Relaxed structures from a DFT study of atomic H adsorbed on Pt(111)

They can include metastable forms and reference structures, such as a clean host or a free molecule. Learned potentials proposed many of the starting structures, and made any amorphous part.

A slab (HPt76), relaxed in rev-vdW-DF2 with the first 38 atoms held:
77
Lattice="12.1874 0 0 -6.0937 10.5546 0 0 0 22.5" pbc="T T F"
Pt 0 0 6
Pt 4.811 0.555 6
Pt 9.622 1.111 6
Pt 2.245 1.667 6
Pt 7.056 2.222 6
Pt -0.321 2.777 6
Pt 4.49 3.333 6
Pt 9.301 3.889 6
Pt 1.924 4.444 6
Pt 6.735 5 6
Pt -0.641 5.555 6
Pt 4.169 6.111 6
Pt -3.207 6.666 6
Pt 1.604 7.222 6
Pt 6.414 7.777 6
Pt -0.962 8.333 6
Pt 3.849 8.888 6
Pt -3.528 9.444 6
Pt 1.283 9.999 6
Pt 3.207 0.37 8.283
Pt 8.018 0.926 8.283
Pt 0.641 1.481 8.283
Pt 5.452 2.037 8.283
Pt 10.263 2.592 8.283
Pt 2.886 3.148 8.283
Pt 7.697 3.703 8.283
Pt 0.321 4.259 8.283
Pt 5.132 4.814 8.283
Pt -2.245 5.37 8.283
Pt 2.566 5.925 8.283
Pt 7.377 6.481 8.283
Pt 0 7.036 8.283
Pt 4.811 7.592 8.283
Pt -2.566 8.147 8.283
Pt 2.245 8.703 8.283
Pt -5.132 9.258 8.283
Pt -0.321 9.814 8.283
Pt 4.49 10.369 8.283
Pt 1.608 0.184 10.54
Pt 11.226 1.296 10.54
Pt 8.653 2.405 10.547
Pt 1.286 2.961 10.539
Pt -1.282 4.072 10.539
Pt 3.536 4.619 10.547
Pt 8.341 5.183 10.54
Pt 0.967 5.738 10.539
Pt 5.775 6.293 10.54
Pt -1.6 6.852 10.539
Pt 3.211 7.402 10.541
Pt -4.164 7.963 10.541
Pt 0.645 8.516 10.539
Pt 5.455 9.072 10.539
Pt -1.916 9.637 10.549
Pt 2.889 10.183 10.539
Pt 6.416 0.743 10.557
Pt 3.856 1.851 10.557
Pt 6.095 3.513 10.557
Pt 0.005 0.007 12.834
Pt 9.638 1.118 12.836
Pt 2.228 1.675 12.832
Pt -0.316 2.79 12.833
Pt 9.317 3.904 12.835
Pt 1.923 4.457 12.836
Pt 6.753 5.034 12.831
Pt -0.632 5.564 12.833
Pt 4.176 6.127 12.836
Pt -3.195 6.678 12.834
Pt 1.613 7.227 12.836
Pt 6.42 7.794 12.833
Pt -0.95 8.333 12.834
Pt 3.862 8.898 12.834
Pt -3.523 9.45 12.835
Pt 1.308 9.987 12.831
Pt 4.802 0.522 12.876
Pt 7.112 2.239 12.874
Pt 4.471 3.383 12.875
H 5.454 2.039 13.727

A slab (HPt76), relaxed in rev-vdW-DF2 with the first 38 atoms held:
77
Lattice="12.1874 0 0 -6.0937 10.5546 0 0 0 22.5" pbc="T T F"
Pt 0 0 6
Pt 4.811 0.555 6
Pt 9.622 1.111 6
Pt 2.245 1.667 6
Pt 7.056 2.222 6
Pt -0.321 2.777 6
Pt 4.49 3.333 6
Pt 9.301 3.889 6
Pt 1.924 4.444 6
Pt 6.735 5 6
Pt -0.641 5.555 6
Pt 4.169 6.111 6
Pt -3.207 6.666 6
Pt 1.604 7.222 6
Pt 6.414 7.777 6
Pt -0.962 8.333 6
Pt 3.849 8.888 6
Pt -3.528 9.444 6
Pt 1.283 9.999 6
Pt 3.207 0.37 8.283
Pt 8.018 0.926 8.283
Pt 0.641 1.481 8.283
Pt 5.452 2.037 8.283
Pt 10.263 2.592 8.283
Pt 2.886 3.148 8.283
Pt 7.697 3.703 8.283
Pt 0.321 4.259 8.283
Pt 5.132 4.814 8.283
Pt -2.245 5.37 8.283
Pt 2.566 5.925 8.283
Pt 7.377 6.481 8.283
Pt 0 7.036 8.283
Pt 4.811 7.592 8.283
Pt -2.566 8.147 8.283
Pt 2.245 8.703 8.283
Pt -5.132 9.258 8.283
Pt -0.321 9.814 8.283
Pt 4.49 10.369 8.283
Pt 1.607 0.184 10.539
Pt 6.42 0.732 10.54
Pt 11.229 1.297 10.541
Pt 3.853 1.848 10.541
Pt 8.664 2.407 10.54
Pt 1.288 2.968 10.541
Pt 6.096 3.515 10.54
Pt -1.274 4.078 10.541
Pt 3.531 4.629 10.543
Pt 8.341 5.184 10.54
Pt 5.769 6.296 10.54
Pt -1.598 6.849 10.544
Pt -4.168 7.96 10.54
Pt 5.449 9.071 10.541
Pt -1.916 9.621 10.541
Pt 2.889 10.183 10.544
Pt 0.973 5.753 10.563
Pt 3.197 7.405 10.565
Pt 0.655 8.505 10.565
Pt 0.01 0.01 12.833
Pt 4.819 0.565 12.833
Pt 9.631 1.12 12.834
Pt 2.254 1.672 12.833
Pt 7.065 2.233 12.832
Pt -0.313 2.785 12.835
Pt 4.498 3.342 12.833
Pt 9.308 3.898 12.831
Pt 1.932 4.444 12.835
Pt 6.746 5.007 12.831
Pt -0.636 5.558 12.835
Pt 4.186 6.117 12.835
Pt -3.198 6.676 12.833
Pt 6.426 7.786 12.834
Pt -0.96 8.346 12.835
Pt 3.864 8.9 12.835
Pt -3.522 9.454 12.832
Pt 1.288 10.017 12.835
Pt 1.612 7.23 12.96
H 1.619 7.236 14.519

A slab (HPt76), relaxed in rev-vdW-DF2 with the first 38 atoms held:
77
Lattice="12.1874 0 0 -6.0937 10.5546 0 0 0 22.5" pbc="T T F"
Pt 0 0 6
Pt 4.811 0.555 6
Pt 9.622 1.111 6
Pt 2.245 1.667 6
Pt 7.056 2.222 6
Pt -0.321 2.777 6
Pt 4.49 3.333 6
Pt 9.301 3.889 6
Pt 1.924 4.444 6
Pt 6.735 5 6
Pt -0.641 5.555 6
Pt 4.169 6.111 6
Pt -3.207 6.666 6
Pt 1.604 7.222 6
Pt 6.414 7.777 6
Pt -0.962 8.333 6
Pt 3.849 8.888 6
Pt -3.528 9.444 6
Pt 1.283 9.999 6
Pt 3.207 0.37 8.283
Pt 8.018 0.926 8.283
Pt 0.641 1.481 8.283
Pt 5.452 2.037 8.283
Pt 10.263 2.592 8.283
Pt 2.886 3.148 8.283
Pt 7.697 3.703 8.283
Pt 0.321 4.259 8.283
Pt 5.132 4.814 8.283
Pt -2.245 5.37 8.283
Pt 2.566 5.925 8.283
Pt 7.377 6.481 8.283
Pt 0 7.036 8.283
Pt 4.811 7.592 8.283
Pt -2.566 8.147 8.283
Pt 2.245 8.703 8.283
Pt -5.132 9.258 8.283
Pt -0.321 9.814 8.283
Pt 4.49 10.369 8.283
Pt 1.607 0.184 10.541
Pt 6.418 0.741 10.539
Pt 11.228 1.298 10.541
Pt 3.854 1.852 10.54
Pt 8.665 2.415 10.549
Pt 1.285 2.964 10.54
Pt 6.102 3.524 10.549
Pt -1.285 4.075 10.549
Pt 3.533 4.629 10.541
Pt 0.966 5.74 10.539
Pt 5.782 6.292 10.549
Pt -1.606 6.848 10.549
Pt 3.213 7.407 10.54
Pt -4.164 7.955 10.549
Pt 0.643 8.516 10.54
Pt 5.456 9.073 10.539
Pt -1.922 9.627 10.541
Pt 2.889 10.187 10.541
Pt 8.343 5.185 10.564
Pt 0.007 0.017 12.835
Pt 4.816 0.564 12.835
Pt 9.632 1.118 12.836
Pt 2.254 1.679 12.834
Pt 7.057 2.209 12.829
Pt -0.305 2.788 12.836
Pt 4.494 3.34 12.835
Pt 1.939 4.453 12.836
Pt -0.607 5.569 12.831
Pt 4.174 6.125 12.836
Pt 1.618 7.237 12.836
Pt 6.407 7.809 12.83
Pt -0.95 8.346 12.835
Pt 3.853 8.901 12.837
Pt -3.523 9.462 12.836
Pt 1.294 10.003 12.835
Pt 9.332 3.87 12.889
Pt 6.709 5.006 12.884
Pt -3.184 6.715 12.887
H 8.357 5.192 13.757
